Relaxed structures from a DFT study of an N vacancy near the interface of pseudomorphic Al0.25Ga0.75N on GaN(0001)

They can include metastable forms and reference structures, such as a clean host or a free molecule. Learned potentials proposed many of the starting structures, and made any amorphous part.

A periodic cell (Al40Ga280N319, charge +1), relaxed in HSE06:
639
Lattice="12.7344 11.0283 0 -12.7344 11.0283 0 0 0 25.7721" pbc="T T T"
N -0.001 1.841 0.71
N -4.778 4.591 0.71
N -1.59 4.592 0.71
N 1.593 4.597 0.709
N 4.792 4.618 0.707
N -6.368 7.352 0.666
N -3.182 7.354 0.71
N 0.009 7.353 0.666
N 3.21 7.357 0.707
N -11.142 10.111 0.71
N -7.962 10.11 0.71
N -4.775 10.11 0.71
N -1.595 10.111 0.71
N 1.596 10.106 0.709
N 4.783 10.083 0.707
N 7.947 10.083 0.707
N 11.135 10.106 0.709
N -9.547 12.876 0.666
N -6.368 12.875 0.709
N -3.19 12.876 0.666
N -0.002 12.869 0.71
N 3.187 12.857 0.666
N 6.366 12.862 0.709
N 9.545 12.857 0.666
N -4.794 15.646 0.707
N -1.596 15.626 0.709
N 1.588 15.62 0.71
N 4.776 15.619 0.71
N -3.212 18.385 0.707
N -0.011 18.381 0.666
N 3.18 18.382 0.71
Ga -3.186 3.668 1.334
Ga -0.001 3.676 1.348
Ga 3.182 3.675 1.337
Ga -4.781 6.435 1.334
Ga -1.587 6.435 1.334
Ga 1.589 6.433 1.337
Ga -9.552 9.19 1.347
Ga -6.368 9.184 1.334
Ga -3.185 9.19 1.347
Ga -0.003 9.186 1.335
Ga -7.964 11.949 1.335
Ga -4.773 11.949 1.335
Ga 4.773 11.949 1.337
Ga 7.959 11.949 1.337
Ga -11.137 11.953 1.334
Ga -1.6 11.953 1.334
Ga 1.594 11.95 1.335
Ga 11.138 11.95 1.335
Ga -3.184 14.703 1.337
Ga -0.001 14.704 1.348
Ga 3.183 14.697 1.334
Ga 6.366 14.704 1.348
Ga -1.59 17.462 1.337
Ga 1.584 17.463 1.334
Ga 4.778 17.463 1.334
Ga 0 20.215 1.335
Ga 4.784 6.44 1.352
Ga 3.178 9.193 1.353
Ga 6.365 9.18 1.352
Ga 9.553 9.193 1.353
Ga -6.369 14.7 1.353
Ga -4.784 17.466 1.353
N -3.184 3.672 3.29
N 0.002 3.677 3.298
N 3.187 3.679 3.289
N -4.778 6.433 3.29
N -1.589 6.434 3.29
N 1.594 6.436 3.289
N 4.785 6.44 3.29
N -9.552 9.19 3.298
N -6.368 9.188 3.29
N -3.185 9.19 3.298
N -0.001 9.189 3.29
N 3.182 9.19 3.299
N 6.366 9.178 3.29
N 9.55 9.191 3.299
N -7.962 11.95 3.29
N -4.775 11.95 3.291
N 1.592 11.948 3.29
N 4.774 11.943 3.289
N 7.959 11.943 3.289
N 11.14 11.948 3.29
N -11.14 11.95 3.29
N -1.596 11.95 3.29
N -6.368 14.705 3.299
N -3.189 14.707 3.289
N -0.004 14.706 3.298
N 3.182 14.7 3.29
N 6.366 14.701 3.298
N -4.787 17.468 3.29
N -1.597 17.464 3.289
N 1.586 17.462 3.29
N 4.775 17.461 3.29
N -0.002 20.217 3.29
Ga 0 1.838 3.93
Ga -4.776 4.595 3.929
Ga -1.594 4.595 3.929
Ga 1.592 4.596 3.932
Ga 4.775 4.59 3.936
Ga -6.368 7.351 3.932
Ga -3.185 7.351 3.929
Ga -0.002 7.353 3.933
Ga 3.178 7.356 3.936
Ga -11.143 10.111 3.929
Ga -7.959 10.109 3.929
Ga -4.778 10.109 3.929
Ga -1.594 10.111 3.929
Ga 1.586 10.112 3.932
Ga 4.769 10.111 3.936
Ga 7.963 10.111 3.936
Ga 11.146 10.112 3.932
Ga -9.551 12.866 3.933
Ga -6.368 12.861 3.932
Ga -3.186 12.866 3.933
Ga -0.003 12.866 3.93
Ga 3.181 12.866 3.933
Ga 6.366 12.865 3.932
Ga 9.551 12.866 3.933
Ga -4.777 15.618 3.936
Ga -1.594 15.624 3.932
Ga 1.591 15.624 3.929
Ga 4.773 15.623 3.929
Ga -3.18 18.385 3.936
Ga 0 18.381 3.933
Ga 3.182 18.379 3.929
Ga 6.366 7.353 3.955
N -0.001 1.838 5.885
N -4.776 4.594 5.884
N -1.593 4.595 5.884
N 1.592 4.596 5.885
N 4.775 4.598 5.885
N -6.368 7.352 5.886
N -3.184 7.352 5.884
N 0 7.352 5.885
N 3.185 7.352 5.885
N 6.366 7.352 5.895
N -11.144 10.11 5.884
N -7.96 10.11 5.885
N -4.777 10.11 5.885
N -1.592 10.11 5.884
N 1.592 10.109 5.885
N 4.776 10.108 5.885
N 7.956 10.107 5.885
N 11.141 10.109 5.885
N -9.552 12.868 5.886
N -6.368 12.868 5.886
N -3.185 12.868 5.886
N -0.001 12.866 5.885
N 3.183 12.865 5.886
N 6.366 12.864 5.885
N 9.549 12.865 5.886
N -4.777 15.626 5.885
N -1.594 15.624 5.885
N 1.591 15.623 5.884
N 4.774 15.623 5.884
N -3.187 18.38 5.885
N -0.003 18.38 5.886
N 3.182 18.38 5.884
Ga -3.185 3.677 6.523
Ga -0.002 3.676 6.524
Ga 3.182 3.676 6.526
Ga -4.776 6.433 6.522
Ga -1.594 6.433 6.523
Ga 1.59 6.433 6.526
Ga 4.772 6.432 6.532
Ga -9.552 9.19 6.523
Ga -6.368 9.19 6.523
Ga -3.185 9.19 6.523
Ga -0.002 9.191 6.524
Ga 3.181 9.191 6.527
Ga 6.366 9.193 6.532
Ga 9.55 9.191 6.527
Ga -11.144 11.947 6.524
Ga -7.96 11.947 6.524
Ga -4.777 11.947 6.524
Ga -1.593 11.947 6.524
Ga 1.59 11.948 6.524
Ga 4.775 11.948 6.526
Ga 7.957 11.948 6.526
Ga 11.142 11.948 6.524
Ga -6.368 14.704 6.527
Ga -3.184 14.704 6.526
Ga -0.001 14.704 6.524
Ga 3.183 14.705 6.523
Ga 6.366 14.705 6.523
Ga -4.774 17.46 6.532
Ga -1.592 17.461 6.526
Ga 1.591 17.461 6.523
Ga 4.774 17.461 6.522
Ga 0 20.219 6.524
N -3.185 3.676 8.477
N -0.001 3.676 8.48
N 3.183 3.677 8.479
N -4.776 6.433 8.477
N -1.593 6.433 8.477
N 1.592 6.434 8.478
N 4.774 6.433 8.482
N -9.552 9.19 8.479
N -6.368 9.191 8.477
N -3.185 9.19 8.479
N -0.001 9.191 8.478
N 3.183 9.19 8.481
N 6.366 9.191 8.482
N 9.549 9.19 8.482
N -11.144 11.948 8.478
N -7.96 11.948 8.478
N -4.777 11.948 8.478
N -1.593 11.948 8.478
N 1.59 11.947 8.478
N 4.774 11.946 8.478
N 7.958 11.946 8.478
N 11.142 11.947 8.478
N -6.368 14.705 8.482
N -3.186 14.705 8.479
N -0.002 14.705 8.48
N 3.182 14.704 8.477
N 6.366 14.704 8.48
N -4.776 17.462 8.482
N -1.594 17.462 8.478
N 1.59 17.461 8.477
N 4.774 17.461 8.477
N -0.002 20.219 8.478
Ga -0.001 1.837 9.117
Ga -4.775 4.596 9.116
Ga -1.594 4.596 9.116
Ga 1.592 4.596 9.118
Ga 4.773 4.595 9.12
Ga -6.368 7.352 9.113
Ga -3.185 7.351 9.116
Ga -0.002 7.352 9.115
Ga 3.182 7.351 9.12
Ga 6.366 7.352 9.119
Ga -11.144 10.11 9.116
Ga -7.959 10.11 9.116
Ga -4.778 10.11 9.116
Ga -1.592 10.11 9.116
Ga 1.589 10.11 9.118
Ga 4.775 10.111 9.12
Ga 7.957 10.111 9.12
Ga 11.143 10.11 9.118
Ga -9.552 12.866 9.115
Ga -6.368 12.864 9.118
Ga -3.185 12.866 9.115
Ga -0.002 12.865 9.117
Ga 3.182 12.867 9.114
Ga 6.366 12.865 9.118
Ga 9.55 12.867 9.115
Ga -4.775 15.623 9.12
Ga -1.594 15.624 9.118
Ga 1.592 15.624 9.116
Ga 4.773 15.624 9.116
Ga -3.184 18.38 9.12
Ga -0.001 18.381 9.114
Ga 3.183 18.379 9.116
N -0.001 1.835 11.073
N -4.774 4.596 11.072
N -1.595 4.596 11.073
N 1.593 4.597 11.074
N 4.772 4.597 11.075
N -3.185 7.349 11.072
N 3.183 7.35 11.075
N -6.368 7.352 11.067
N -0.001 7.352 11.068
N 6.366 7.352 11.071
N -11.146 10.111 11.073
N -7.958 10.111 11.072
N -4.779 10.111 11.072
N -1.59 10.111 11.073
N 1.589 10.111 11.074
N 4.777 10.11 11.075
N 7.955 10.11 11.075
N 11.143 10.111 11.074
N -9.552 12.867 11.068
N -6.368 12.864 11.074
N -3.185 12.867 11.068
N -0.001 12.864 11.073
N 3.183 12.866 11.068
N 6.366 12.863 11.073
N 9.549 12.866 11.068
N -4.774 15.625 11.075
N -1.596 15.625 11.074
N 1.593 15.625 11.073
N 4.772 15.625 11.072
N -3.185 18.378 11.075
N -0.002 18.38 11.068
N 3.182 18.378 11.072
Ga -3.185 3.674 11.711
Ga -0.002 3.676 11.7
Ga 3.182 3.674 11.713
Ga -4.779 6.434 11.711
Ga -1.591 6.434 11.711
Ga 1.588 6.434 11.713
Ga 4.776 6.434 11.715
Ga -9.552 9.19 11.7
Ga -6.368 9.188 11.711
Ga -3.185 9.19 11.7
Ga -0.002 9.188 11.712
Ga 3.182 9.191 11.703
Ga 6.366 9.188 11.715
Ga 9.55 9.191 11.703
Ga -11.142 11.948 11.712
Ga -7.962 11.948 11.712
Ga -4.775 11.948 11.712
Ga -1.595 11.948 11.712
Ga 1.592 11.949 11.712
Ga 4.772 11.949 11.713
Ga 7.96 11.949 11.713
Ga 11.139 11.949 11.712
Ga -6.368 14.704 11.703
Ga -3.184 14.702 11.713
Ga -0.001 14.704 11.7
Ga 3.182 14.702 11.712
Ga 6.366 14.705 11.7
Ga -4.778 17.463 11.715
Ga -1.59 17.463 11.713
Ga 1.589 17.463 11.711
Ga 4.776 17.463 11.711
Ga -0.001 20.216 11.712
N -0.001 3.676 13.649
N -9.552 9.19 13.648
N -3.185 9.19 13.648
N -0.001 14.704 13.649
N 6.366 14.704 13.649
N -3.185 3.641 13.672
N 3.183 3.642 13.674
N -4.807 6.45 13.672
N -1.563 6.451 13.672
N 1.561 6.451 13.674
N 4.805 6.451 13.676
N -6.368 9.155 13.672
N -0.001 9.155 13.673
N 3.183 9.19 13.651
N 6.366 9.155 13.676
N 9.549 9.19 13.651
N -11.114 11.965 13.673
N -7.99 11.965 13.673
N -4.746 11.965 13.673
N -1.623 11.965 13.673
N 1.621 11.965 13.673
N 4.744 11.965 13.674
N 7.988 11.965 13.674
N 11.111 11.965 13.673
N -6.368 14.705 13.651
N -3.185 14.67 13.674
N 3.182 14.67 13.672
N -4.807 17.479 13.676
N -1.563 17.479 13.674
N 1.56 17.479 13.672
N 4.804 17.479 13.672
N -0.001 20.184 13.673
Ga -0.001 1.84 14.289
Ga -4.778 4.595 14.288
Ga -1.591 4.594 14.289
Ga 1.589 4.594 14.289
Ga 4.776 4.594 14.29
Al -6.368 7.352 14.274
Ga -3.185 7.354 14.288
Al -0.002 7.352 14.275
Ga 3.182 7.354 14.29
Al 6.366 7.352 14.277
Ga -11.142 10.108 14.289
Ga -7.962 10.108 14.288
Ga -4.775 10.108 14.288
Ga -1.595 10.108 14.288
Ga 1.591 10.109 14.289
Ga 4.772 10.109 14.29
Ga 7.959 10.109 14.29
Ga 11.14 10.109 14.289
Al -9.552 12.866 14.275
Ga -6.368 12.867 14.289
Al -3.185 12.866 14.275
Ga -0.001 12.868 14.289
Al 3.182 12.867 14.275
Ga 6.366 12.869 14.289
Al 9.55 12.867 14.275
Ga -4.778 15.622 14.29
Ga -1.591 15.622 14.289
Ga 1.589 15.623 14.289
Ga 4.776 15.623 14.289
Ga -3.184 18.382 14.29
Al -0.001 18.381 14.275
Ga 3.183 18.382 14.288
N -0.001 1.873 16.247
N -4.807 4.578 16.246
N -1.563 4.578 16.246
N 1.56 4.577 16.247
N 4.804 4.578 16.249
N -6.368 7.352 16.17
N -3.185 7.387 16.246
N -0.001 7.352 16.171
N 3.183 7.387 16.249
N 6.366 7.352 16.175
N -11.113 10.092 16.246
N -7.991 10.092 16.246
N -4.746 10.092 16.246
N -1.623 10.092 16.246
N 1.621 10.092 16.247
N 4.744 10.092 16.249
N 7.988 10.092 16.249
N 11.111 10.092 16.247
N -9.552 12.866 16.171
N -6.368 12.901 16.247
N -3.185 12.866 16.171
N -0.001 12.902 16.247
N 3.182 12.867 16.171
N 6.366 12.902 16.247
N 9.55 12.867 16.171
N -4.807 15.606 16.249
N -1.562 15.606 16.247
N 1.56 15.606 16.246
N 4.805 15.606 16.246
N -3.185 18.415 16.249
N -0.001 18.381 16.171
N 3.183 18.416 16.246
Ga -3.185 3.669 16.848
Al -0.002 3.676 16.844
Ga 3.181 3.667 16.847
Ga -4.784 6.438 16.848
Ga -1.587 6.437 16.848
Ga 1.582 6.437 16.847
Ga 4.781 6.437 16.849
Al -9.552 9.19 16.844
Ga -6.368 9.182 16.848
Al -3.185 9.19 16.844
Ga -0.002 9.182 16.848
Al 3.181 9.191 16.843
Ga 6.366 9.182 16.849
Al 9.551 9.191 16.843
Ga -11.137 11.951 16.848
Ga -7.968 11.951 16.848
Ga -4.769 11.951 16.848
Ga -1.6 11.951 16.848
Ga 1.598 11.952 16.848
Ga 4.767 11.953 16.847
Ga 7.965 11.953 16.847
Ga 11.134 11.952 16.848
Al -6.368 14.703 16.843
Ga -3.184 14.695 16.847
Al -0.001 14.704 16.844
Ga 3.183 14.697 16.848
Al 6.366 14.705 16.844
Ga -4.783 17.465 16.849
Ga -1.584 17.465 16.847
Ga 1.584 17.466 16.848
Ga 4.782 17.466 16.848
Ga 0 20.21 16.847
N -0.001 3.676 18.738
N -9.552 9.19 18.738
N -3.185 9.19 18.738
N 3.181 9.191 18.739
N 9.551 9.191 18.739
N -6.368 14.703 18.739
N -0.001 14.705 18.738
N 6.366 14.705 18.738
N -3.185 3.639 18.807
N 3.181 3.638 18.808
N -4.809 6.452 18.807
N -1.561 6.452 18.807
N 1.557 6.452 18.808
N 4.807 6.452 18.813
N -6.368 9.152 18.806
N -0.002 9.153 18.807
N 6.366 9.153 18.813
N -11.111 11.966 18.807
N -7.993 11.966 18.807
N -4.744 11.966 18.807
N -1.625 11.966 18.807
N 1.623 11.967 18.807
N 4.741 11.967 18.808
N 7.991 11.967 18.808
N 11.109 11.967 18.807
N -3.184 14.666 18.808
N 3.182 14.667 18.807
N -4.809 17.48 18.813
N -1.559 17.48 18.808
N 1.558 17.48 18.807
N 4.807 17.48 18.807
N -0.001 20.181 18.807
Ga -0.001 1.846 19.408
Ga -4.783 4.592 19.409
Ga -1.587 4.592 19.409
Ga 1.583 4.591 19.407
Ga 4.78 4.587 19.403
Al -6.368 7.352 19.408
Ga -3.186 7.36 19.409
Al -0.003 7.352 19.407
Ga 3.178 7.361 19.403
Al 6.366 7.352 19.407
Ga -11.136 10.105 19.408
Ga -7.967 10.104 19.408
Ga -4.77 10.104 19.408
Ga -1.601 10.105 19.408
Ga 1.594 10.107 19.407
Ga 4.764 10.109 19.403
Ga 7.968 10.109 19.403
Ga 11.137 10.107 19.407
Al -9.552 12.865 19.407
Ga -6.368 12.871 19.407
Al -3.184 12.865 19.407
Ga -0.002 12.874 19.408
Al 3.181 12.868 19.407
Ga 6.366 12.876 19.407
Al 9.551 12.868 19.407
Ga -4.782 15.615 19.403
Ga -1.585 15.619 19.407
Ga 1.584 15.62 19.409
Ga 4.781 15.62 19.409
Ga -3.18 18.389 19.403
Al 0.001 18.381 19.408
Ga 3.183 18.388 19.409
N -6.368 7.352 21.299
N -0.002 7.353 21.299
N 6.366 7.352 21.313
N -9.552 12.866 21.299
N -3.185 12.866 21.299
N 3.182 12.867 21.299
N 9.55 12.867 21.299
N -0.001 18.381 21.299
N -0.001 1.876 21.369
N -4.809 4.576 21.369
N -1.56 4.577 21.369
N 1.558 4.577 21.369
N 4.806 4.574 21.368
N -3.185 7.39 21.369
N 3.179 7.391 21.368
N -11.111 10.091 21.369
N -7.992 10.09 21.368
N -4.744 10.09 21.368
N -1.626 10.091 21.369
N 1.622 10.091 21.368
N 4.739 10.093 21.368
N 7.992 10.093 21.368
N 11.11 10.091 21.368
N -6.368 12.903 21.368
N -0.002 12.904 21.369
N 6.366 12.903 21.369
N -4.808 15.602 21.368
N -1.561 15.605 21.369
N 1.558 15.605 21.369
N 4.806 15.604 21.369
N -3.182 18.419 21.368
N 3.182 18.418 21.369
Ga 4.767 6.429 21.941
Ga 6.366 9.199 21.941
Ga -4.77 17.458 21.941
Ga -3.185 3.669 21.97
Al -0.003 3.676 21.971
Ga 3.178 3.663 21.967
Ga -4.784 6.438 21.97
Ga -1.588 6.437 21.97
Ga 1.577 6.436 21.967
Al -9.551 9.19 21.971
Ga -6.368 9.181 21.97
Al -3.185 9.19 21.971
Ga -0.003 9.182 21.969
Al 3.178 9.193 21.967
Al 9.553 9.193 21.967
Ga -7.968 11.949 21.969
Ga -4.769 11.949 21.969
Ga -11.137 11.951 21.97
Ga -1.6 11.951 21.97
Ga 1.597 11.953 21.969
Ga 4.765 11.957 21.967
Ga 7.967 11.957 21.968
Ga 11.135 11.953 21.969
Al -6.369 14.7 21.967
Ga -3.181 14.692 21.967
Al 0 14.704 21.971
Ga 3.182 14.697 21.97
Al 6.366 14.706 21.971
Ga -1.58 17.465 21.967
Ga 1.585 17.466 21.97
Ga 4.782 17.466 21.97
Ga 0.001 20.211 21.968
N -3.185 3.635 23.928
N 3.185 3.639 23.929
N 0 3.677 23.866
N -4.811 6.452 23.928
N -1.557 6.453 23.929
N 1.559 6.454 23.929
N 4.805 6.451 23.93
N -9.552 9.19 23.865
N -6.368 9.15 23.928
N -3.185 9.19 23.866
N -0.001 9.151 23.928
N 3.182 9.19 23.864
N 6.366 9.155 23.93
N 9.549 9.19 23.864
N -11.108 11.969 23.928
N -7.994 11.968 23.928
N -4.743 11.968 23.928
N -1.629 11.969 23.928
N 1.625 11.967 23.928
N 4.74 11.963 23.929
N 7.991 11.963 23.929
N 11.107 11.967 23.928
N -6.369 14.705 23.864
N -3.188 14.668 23.929
N -0.003 14.705 23.866
N 3.182 14.663 23.928
N 6.366 14.702 23.866
N -4.808 17.48 23.93
N -1.562 17.483 23.929
N 1.555 17.481 23.929
N 4.808 17.481 23.928
N -0.001 20.179 23.928
Al 6.366 7.353 24.352
Ga 0 1.844 24.529
Ga -4.781 4.593 24.529
Ga -1.589 4.593 24.529
Ga 1.585 4.592 24.528
Ga 4.779 4.582 24.525
Al -6.368 7.352 24.539
Ga -3.185 7.357 24.529
Al -0.002 7.353 24.537
Ga 3.173 7.364 24.525
Ga -11.137 10.107 24.529
Ga -7.964 10.105 24.529
Ga -4.773 10.105 24.529
Ga -1.599 10.107 24.529
Ga 1.589 10.11 24.527
Ga 4.759 10.112 24.525
Ga 7.972 10.112 24.525
Ga 11.142 10.11 24.527
Al -9.551 12.866 24.537
Ga -6.368 12.866 24.527
Al -3.186 12.866 24.538
Ga -0.002 12.872 24.529
Al 3.181 12.867 24.538
Ga 6.366 12.873 24.528
Al 9.551 12.866 24.537
Ga -4.782 15.61 24.525
Ga -1.587 15.62 24.528
Ga 1.587 15.621 24.529
Ga 4.778 15.621 24.529
Ga -3.176 18.392 24.525
Al 0 18.381 24.538
Ga 3.183 18.385 24.529
